Relaxed point defects in As4Mo3 (P63/m)

Each is one defect in a periodic cell, named by the atoms that it adds and removes. Nearby atoms may have rearranged, and its site needn't be the most stable one. Unless it was free, the lattice is the bulk crystal's, which may come from another functional.

One interstitial H atom (As24HMo18), relaxed in r2SCAN+rVV10 with the lattice free:
43
Lattice="-4.8656 -8.4466 0 -9.7338 0.0015 0 0 0 -9.9055" pbc="T T T"
H -6.219 -8.332 -9.085
As -7.713 -7.988 -9.085
Mo -10.465 -7.429 -9.085
As -12.594 -6.059 -9.085
Mo -7.857 -5.313 -9.085
Mo -10.934 -4.108 -9.085
As -8.669 -2.895 -9.085
As -4.868 -2.81 -9.085
Mo -4.204 -0.961 -7.45
As -9.74 -5.63 -7.435
As -5.95 -5.561 -7.436
Mo -3.633 -4.335 -7.438
Mo -6.792 -3.132 -7.436
As -1.995 -2.362 -7.429
As -6.724 -0.524 -7.426
As -7.891 -7.911 -5.787
Mo -10.42 -7.455 -5.792
As -12.636 -6.082 -5.779
Mo -7.824 -5.296 -5.777
Mo -10.983 -4.12 -5.786
As -8.685 -2.883 -5.782
As -4.866 -2.8 -5.793
As -9.748 -5.629 -4.132
As -5.936 -5.535 -4.132
Mo -3.647 -4.316 -4.132
Mo -6.791 -3.115 -4.132
As -1.975 -2.364 -4.132
Mo -4.179 -0.984 -4.132
As -6.702 -0.52 -4.132
As -7.891 -7.911 -2.477
Mo -10.42 -7.455 -2.473
As -12.636 -6.082 -2.486
Mo -7.824 -5.296 -2.487
Mo -10.983 -4.12 -2.478
As -8.685 -2.883 -2.482
As -4.866 -2.8 -2.471
As -9.74 -5.63 -0.829
As -5.95 -5.561 -0.828
Mo -3.633 -4.335 -0.826
Mo -6.792 -3.132 -0.829
As -1.995 -2.362 -0.836
Mo -4.204 -0.961 -0.814
As -6.724 -0.524 -0.839
